Relaxed structures from a DFT study of bis(hexafluoroacetylacetonato)palladium adsorbed on α-cristobalite SiO2(101) with 4.9 single silanols per nm²

They can include metastable forms and reference structures, such as a clean host or a free molecule. Learned potentials proposed many of the starting structures, and made any amorphous part.

A slab (C10F12H18O68PdSi32), relaxed in r2SCAN+rVV10 with the first 40 atoms held:
141
Lattice="12.8567 0 0 -2.0524 12.6918 0 0 0 32" pbc="T T F"
H 7.08 2.814 5
H 3.353 5.987 5
H -0.375 9.16 5
H 8.755 12.333 5
H 1.73 0.184 5.474
H 10.859 3.357 5.474
H 7.132 6.53 5.474
H 3.405 9.703 5.474
O 5.86 1.102 6.332
O 2.133 4.275 6.332
O 11.262 7.448 6.332
O 7.535 10.621 6.332
Si 6.589 2.542 6.355
Si 2.862 5.715 6.355
Si -0.866 8.888 6.355
Si 8.264 12.061 6.355
Si 2.254 0.294 6.843
O 9.267 0.518 6.773
Si 11.383 3.467 6.843
O 5.539 3.691 6.773
Si 7.656 6.64 6.843
O 1.812 6.864 6.773
Si 3.929 9.813 6.843
O 10.941 10.037 6.773
O 0 2.816 6.898
O 9.129 5.989 6.898
O 5.402 9.162 6.898
O 1.675 12.335 6.898
Si 5.232 0.017 7.345
O 2.383 1.84 7.29
Si 1.505 3.19 7.345
O 11.512 5.013 7.29
Si 10.634 6.363 7.345
O 7.785 8.186 7.29
Si 6.907 9.536 7.345
O 4.058 11.358 7.29
O 7.806 2.577 7.414
O 4.078 5.75 7.414
O 0.351 8.923 7.414
O 9.48 12.096 7.414
Si 10.776 11.238 7.845
Si 9.106 1.719 7.855
O 10.408 2.675 7.864
Si 5.376 4.893 7.857
O 6.681 5.845 7.865
Si 1.649 8.069 7.851
O 2.957 9.017 7.865
O -0.774 12.188 7.865
O 5.272 0.624 8.839
O 1.511 3.829 8.827
O 10.662 6.996 8.825
O 6.975 10.15 8.831
O 10.543 10.647 9.325
O 8.918 1.159 9.357
O 5.164 4.352 9.366
O 1.436 7.535 9.363
O 5.527 8.473 10.248
Si 4.635 0.36 10.296
O 0.119 2.138 10.27
Si 0.882 3.563 10.288
O 9.216 5.323 10.256
Si 10.016 6.731 10.273
Si 6.314 9.892 10.272
O 1.789 11.639 10.273
O 3.614 1.563 10.63
O 8.994 7.93 10.624
O 5.289 11.102 10.564
O -0.148 4.75 10.662
Si 11.073 10.843 10.838
Si 9.415 1.342 10.89
Si 5.661 4.505 10.902
Si 1.94 7.695 10.891
O -0.319 10.178 10.981
O 10.887 0.719 11.093
O 7.142 3.894 11.069
O 3.415 7.063 11.055
O -1.633 12.399 11.224
O 9.512 2.9 11.311
O 5.797 0.352 11.421
Si 12.433 1.079 11.379
O 2.074 3.582 11.378
Si 8.679 4.277 11.379
O 5.761 6.06 11.363
O 11.184 6.739 11.385
Si 4.949 7.455 11.364
O 2.039 9.236 11.386
O 7.455 9.9 11.419
Si 1.186 10.615 11.37
Si 5.087 12.197 11.744
O 8.376 0.541 11.835
Si 3.367 2.693 11.764
Si -0.352 5.899 11.788
Si 8.796 9.058 11.764
O 10.039 10.088 11.823
O 4.646 3.682 11.852
O 0.932 6.877 11.851
O 5.125 8.278 12.765
O 1.284 11.41 12.787
O -0.269 1.692 12.87
O 8.938 4.898 12.861
H 8.709 5.82 13.029
H 5.011 10.43 13.068
O 4.935 11.392 13.147
H 0.625 1.865 13.189
O 3.004 1.973 13.175
O 8.644 8.23 13.157
H 3.307 1.063 13.283
O -0.518 5.291 13.282
H 11.516 4.822 13.459
F -0.926 8.737 13.55
H 4.971 7.834 13.607
H 1.199 10.931 13.62
H 8.391 8.717 13.944
F 4.41 5.568 14.171
F 2.399 4.777 14.332
F 5.798 1.756 14.435
C 3.293 5.57 14.913
H 0.752 6.392 14.877
C -0.674 8.618 14.861
F 7.933 10.591 14.854
C 1.409 7.236 15.036
C 2.778 7.01 15.072
C 0.846 8.505 15.058
O 1.42 9.634 15.14
O 3.721 7.842 15.235
F 11.536 7.546 15.32
Pd 3.386 9.794 15.419
F -1.16 9.697 15.477
O 3.049 11.739 15.56
C 5.597 1.334 15.693
O 5.339 9.932 15.701
C 3.982 12.555 15.792
C 5.894 11.044 15.939
F 4.31 1.483 15.989
C 5.33 12.305 16.04
F 3.596 5.062 16.116
C 7.416 10.902 16.065
H 8.029 0.454 16.236
F 6.312 2.118 16.51
F 8.009 12.019 16.483
F 7.736 9.914 16.903

A slab (C10F12H18O68PdSi32), relaxed in r2SCAN+rVV10 with the first 40 atoms held:
141
Lattice="12.8567 0 0 -2.0524 12.6918 0 0 0 32" pbc="T T F"
H 7.08 2.814 5
H 3.353 5.987 5
H -0.375 9.16 5
H 8.755 12.333 5
H 1.73 0.184 5.474
H 10.859 3.357 5.474
H 7.132 6.53 5.474
H 3.405 9.703 5.474
O 5.86 1.102 6.332
O 2.133 4.275 6.332
O 11.262 7.448 6.332
O 7.535 10.621 6.332
Si 6.589 2.542 6.355
Si 2.862 5.715 6.355
Si -0.866 8.888 6.355
Si 8.264 12.061 6.355
Si 2.254 0.294 6.843
O 9.267 0.518 6.773
Si 11.383 3.467 6.843
O 5.539 3.691 6.773
Si 7.656 6.64 6.843
O 1.812 6.864 6.773
Si 3.929 9.813 6.843
O 10.941 10.037 6.773
O 0 2.816 6.898
O 9.129 5.989 6.898
O 5.402 9.162 6.898
O 1.675 12.335 6.898
Si 5.232 0.017 7.345
O 2.383 1.84 7.29
Si 1.505 3.19 7.345
O 11.512 5.013 7.29
Si 10.634 6.363 7.345
O 7.785 8.186 7.29
Si 6.907 9.536 7.345
O 4.058 11.358 7.29
O 7.806 2.577 7.414
O 4.078 5.75 7.414
O 0.351 8.923 7.414
O 9.48 12.096 7.414
Si 9.107 1.719 7.853
O 10.408 2.676 7.864
Si 5.377 4.893 7.858
O 6.681 5.846 7.864
Si 1.649 8.069 7.854
O 2.956 9.017 7.864
Si 10.776 11.238 7.851
O -0.774 12.188 7.865
O 5.25 0.627 8.839
O 1.536 3.829 8.823
O 10.653 6.993 8.83
O 6.961 10.161 8.824
O 10.539 10.67 9.343
O 8.923 1.154 9.355
O 5.181 4.349 9.37
O 1.436 7.54 9.368
O 0.098 2.12 10.214
O 9.176 5.321 10.223
O 5.452 8.5 10.203
Si 6.259 9.91 10.247
Si 4.599 0.378 10.293
Si 0.862 3.549 10.255
Si 9.971 6.733 10.264
O 1.735 11.665 10.277
O 5.249 11.136 10.527
O 3.595 1.6 10.623
O -0.179 4.74 10.584
O 8.959 7.939 10.61
Si 9.388 1.358 10.894
Si 5.634 4.544 10.916
Si 1.888 7.713 10.912
Si 11.024 10.846 10.876
O -0.365 10.201 11.05
O 10.866 0.764 11.144
O 3.368 7.112 11.128
O 7.107 3.941 11.16
O 9.484 2.922 11.289
O 5.733 6.108 11.326
O -1.688 12.403 11.286
O 5.763 0.373 11.413
Si 12.42 1.109 11.373
O 2.012 3.577 11.389
Si 8.658 4.304 11.382
O 11.125 6.713 11.4
Si 4.914 7.497 11.362
O 1.976 9.255 11.403
O 7.391 9.906 11.4
Si 1.148 10.65 11.396
Si -0.405 5.854 11.736
Si 5.052 12.212 11.727
O 8.34 0.559 11.827
Si 3.334 2.721 11.764
O 0.851 6.871 11.827
Si 8.718 9.055 11.765
O 9.978 10.068 11.831
O 4.588 3.739 11.85
O -0.194 1.832 12.818
O 8.89 5.014 12.834
O 5.08 8.276 12.789
O 1.298 11.461 12.795
H 4.897 10.429 13.038
O 4.906 11.394 13.117
H 0.712 1.782 13.158
O 2.968 1.994 13.173
H -0.415 4.182 13.22
H 9.786 4.953 13.19
O -0.688 5.107 13.16
O 8.41 8.329 13.185
H 3.363 1.128 13.333
H 8.729 7.427 13.301
H 5.892 8.14 13.293
H 1.213 11.003 13.641
F 2.381 4.92 14.145
F -1.243 7.786 14.227
F -0.949 9.931 14.17
F 5.843 1.72 14.314
F 4.434 5.558 14.392
F 7.977 11.054 14.612
H 0.729 6.543 14.67
C -0.658 8.816 14.847
C 3.215 5.625 14.921
C 1.394 7.362 14.901
C 0.863 8.638 14.969
C 2.755 7.088 15.062
O 1.462 9.747 15.147
O 3.694 7.873 15.347
Pd 3.429 9.836 15.452
O 3.153 11.796 15.545
C 5.763 1.371 15.613
O 5.396 9.926 15.678
C 4.116 12.587 15.746
C 7.524 10.891 15.865
C 5.991 11.024 15.862
F 4.512 1.575 16.019
C 5.458 12.304 15.965
H 8.188 0.436 16.127
F 3.247 5.043 16.13
F -1.196 8.922 16.07
F 6.57 2.181 16.305
F 7.912 9.698 16.302
F 8.097 11.829 16.633

A slab (C10F12H18O68PdSi32), relaxed in r2SCAN+rVV10 with the first 40 atoms held:
141
Lattice="12.8567 0 0 -2.0524 12.6918 0 0 0 32" pbc="T T F"
H 7.08 2.814 5
H 3.353 5.987 5
H -0.375 9.16 5
H 8.755 12.333 5
H 1.73 0.184 5.474
H 10.859 3.357 5.474
H 7.132 6.53 5.474
H 3.405 9.703 5.474
O 5.86 1.102 6.332
O 2.133 4.275 6.332
O 11.262 7.448 6.332
O 7.535 10.621 6.332
Si 6.589 2.542 6.355
Si 2.862 5.715 6.355
Si -0.866 8.888 6.355
Si 8.264 12.061 6.355
Si 2.254 0.294 6.843
O 9.267 0.518 6.773
Si 11.383 3.467 6.843
O 5.539 3.691 6.773
Si 7.656 6.64 6.843
O 1.812 6.864 6.773
Si 3.929 9.813 6.843
O 10.941 10.037 6.773
O 0 2.816 6.898
O 9.129 5.989 6.898
O 5.402 9.162 6.898
O 1.675 12.335 6.898
Si 5.232 0.017 7.345
O 2.383 1.84 7.29
Si 1.505 3.19 7.345
O 11.512 5.013 7.29
Si 10.634 6.363 7.345
O 7.785 8.186 7.29
Si 6.907 9.536 7.345
O 4.058 11.358 7.29
O 7.806 2.577 7.414
O 4.078 5.75 7.414
O 0.351 8.923 7.414
O 9.48 12.096 7.414
Si 10.777 11.237 7.847
Si 9.106 1.72 7.854
O 10.408 2.675 7.864
Si 5.376 4.893 7.857
O 6.681 5.845 7.865
Si 1.649 8.069 7.852
O 2.957 9.016 7.865
O -0.774 12.189 7.865
O 5.271 0.632 8.836
O 1.516 3.823 8.829
O 10.665 6.994 8.826
O 6.971 10.148 8.831
O 10.551 10.647 9.331
O 8.915 1.16 9.357
O 5.16 4.355 9.366
O 1.433 7.541 9.365
O 9.21 5.32 10.249
O 1.782 11.64 10.248
Si 4.628 0.364 10.289
O 0.112 2.139 10.275
Si 0.879 3.563 10.287
Si 10.009 6.728 10.269
O 5.515 8.476 10.252
Si 6.306 9.893 10.271
O 3.606 1.564 10.629
O -0.146 4.761 10.64
O 8.984 7.928 10.61
O 5.284 11.106 10.558
Si 9.406 1.345 10.892
Si 5.653 4.51 10.902
Si 1.928 7.705 10.895
Si 11.067 10.84 10.85
O -0.323 10.184 11.015
O 10.877 0.722 11.097
O 7.133 3.899 11.07
O 3.4 7.069 11.067
O -1.65 12.397 11.239
O 9.503 2.902 11.313
O 5.787 0.349 11.416
Si 12.422 1.082 11.385
O 2.064 3.581 11.384
Si 8.671 4.281 11.378
O 5.748 6.064 11.365
O 11.169 6.733 11.391
Si 4.936 7.46 11.37
O 2.033 9.248 11.389
O 7.45 9.901 11.415
Si 1.189 10.633 11.365
Si 5.078 12.198 11.74
O 8.365 0.545 11.834
Si 3.361 2.695 11.765
Si -0.361 5.894 11.779
Si 8.784 9.048 11.756
O 10.035 10.068 11.825
O 4.638 3.686 11.851
O 0.908 6.894 11.852
O 5.114 8.285 12.77
O 1.317 11.461 12.76
O 12.574 1.7 12.874
O 8.929 4.905 12.858
H 8.71 5.831 13.022
O 8.617 8.206 13.139
H 5 10.427 13.06
O 4.932 11.39 13.141
H 0.61 1.879 13.194
O 3.008 1.976 13.18
H 3.314 1.066 13.282
O -0.514 5.251 13.259
H 11.538 4.748 13.424
H 4.934 7.849 13.61
H 1.164 11.023 13.606
H 8.366 8.685 13.932
F 4.23 5.641 14.112
F -1.009 10.027 14.233
F 11.521 7.888 14.306
F 5.889 1.801 14.36
F 2.214 4.891 14.369
H 0.625 6.601 14.753
C 3.14 5.683 14.896
C -0.727 8.907 14.905
F 7.958 10.55 14.859
C 2.665 7.139 15.039
C 1.306 7.418 14.952
C 0.794 8.707 15.002
O 1.41 9.808 15.143
O 3.633 7.933 15.238
Pd 3.376 9.896 15.424
C 5.734 1.428 15.64
O 3.108 11.852 15.556
O 5.333 9.965 15.711
C 4.071 12.637 15.767
C 5.927 11.06 15.936
F 4.468 1.634 15.99
C 5.41 12.343 16.014
F 3.48 5.202 16.099
F -1.236 9.03 16.143
C 7.443 10.867 16.07
H 8.14 0.47 16.196
F 6.514 2.212 16.396
F 8.069 11.96 16.501
F 7.727 9.861 16.9

A slab (C10F12H18O68PdSi32), relaxed in r2SCAN+rVV10 with the first 40 atoms held:
141
Lattice="12.8567 0 0 -2.0524 12.6918 0 0 0 32" pbc="T T F"
H 7.08 2.814 5
H 3.353 5.987 5
H -0.375 9.16 5
H 8.755 12.333 5
H 1.73 0.184 5.474
H 10.859 3.357 5.474
H 7.132 6.53 5.474
H 3.405 9.703 5.474
O 5.86 1.102 6.332
O 2.133 4.275 6.332
O 11.262 7.448 6.332
O 7.535 10.621 6.332
Si 6.589 2.542 6.355
Si 2.862 5.715 6.355
Si -0.866 8.888 6.355
Si 8.264 12.061 6.355
Si 2.254 0.294 6.843
O 9.267 0.518 6.773
Si 11.383 3.467 6.843
O 5.539 3.691 6.773
Si 7.656 6.64 6.843
O 1.812 6.864 6.773
Si 3.929 9.813 6.843
O 10.941 10.037 6.773
O 0 2.816 6.898
O 9.129 5.989 6.898
O 5.402 9.162 6.898
O 1.675 12.335 6.898
Si 5.232 0.017 7.345
O 2.383 1.84 7.29
Si 1.505 3.19 7.345
O 11.512 5.013 7.29
Si 10.634 6.363 7.345
O 7.785 8.186 7.29
Si 6.907 9.536 7.345
O 4.058 11.358 7.29
O 7.806 2.577 7.414
O 4.078 5.75 7.414
O 0.351 8.923 7.414
O 9.48 12.096 7.414
Si 9.105 1.721 7.852
O 10.41 2.673 7.864
Si 5.375 4.893 7.855
O 6.681 5.845 7.864
Si 1.645 8.063 7.855
O 2.953 9.014 7.867
Si 10.776 11.24 7.852
O -0.771 12.186 7.865
O 1.583 3.847 8.809
O 10.696 6.991 8.823
O 6.932 10.149 8.838
O 5.254 0.604 8.852
O 8.902 1.181 9.359
O 5.169 4.344 9.362
O 1.406 7.499 9.353
O 10.535 10.705 9.356
O 0.165 2.101 10.142
Si 0.902 3.542 10.229
O 9.194 5.335 10.213
Si 4.648 0.362 10.328
Si 10.011 6.733 10.252
O 5.449 8.511 10.262
Si 6.286 9.902 10.293
O 1.801 11.642 10.359
O -0.161 4.718 10.536
O 9.015 7.962 10.55
O 5.299 11.128 10.644
O 3.626 1.572 10.661
Si 9.411 1.388 10.883
Si 5.647 4.532 10.899
Si 1.891 7.644 10.889
Si 11.047 10.874 10.882
O 3.373 7.026 11.044
O -0.348 10.21 11.015
O 10.898 0.791 11.053
O 7.127 3.926 11.1
Si 12.442 1.139 11.319
O 9.519 2.95 11.299
O 5.747 6.09 11.33
O -1.669 12.427 11.326
O 5.819 0.387 11.441
O 2.041 3.57 11.375
Si 8.664 4.316 11.363
O 11.162 6.703 11.39
Si 4.895 7.463 11.362
O 1.982 9.187 11.358
O 7.45 9.868 11.413
Si 1.172 10.586 11.409
Si -0.391 5.804 11.715
Si 8.794 9.034 11.744
Si 3.359 2.717 11.772
O 0.88 6.803 11.845
Si 5.111 12.242 11.811
O 8.398 0.595 11.85
O 4.617 3.731 11.854
O 10.018 10.09 11.852
O -0.228 1.971 12.718
O 8.824 5.059 12.81
O 5.06 8.238 12.784
O 1.282 11.297 12.868
H -0.541 4.023 13.037
O -0.701 4.98 13.086
H 8.581 7.274 13.111
O 8.668 8.236 13.147
H 0.619 1.861 13.172
O 2.992 2.04 13.206
H 9.661 4.94 13.276
H 4.884 10.582 13.279
O 4.994 11.539 13.261
H 3.401 1.193 13.412
H 5.058 7.724 13.597
H 1.046 10.774 13.641
F 9.005 12.455 13.893
F 2.501 8.96 14.351
F -1.788 12.525 14.573
F 3.218 6.973 14.834
C 9.828 12.17 14.911
C 2.388 7.957 15.227
O 0.102 8.426 15.218
O 10.865 10.081 15.213
C 9.751 10.673 15.247
F 6.559 7.26 15.278
C 0.935 7.48 15.346
F 11.062 3.595 15.447
F 0.363 3.416 15.475
Pd 11.017 8.141 15.549
C 8.488 10.163 15.524
H 7.641 10.831 15.455
H 1.555 5.469 15.621
C 0.71 6.14 15.613
F 5.912 9.283 15.688
C -0.565 5.597 15.78
O 11.179 6.184 15.829
C 8.26 8.822 15.807
O 9.087 7.878 15.931
F 11.505 0.222 15.962
C 12.175 4.078 15.997
C 6.814 8.35 16.022
F 2.82 8.398 16.417
F 12.141 3.817 17.312
F 6.617 8.024 17.304
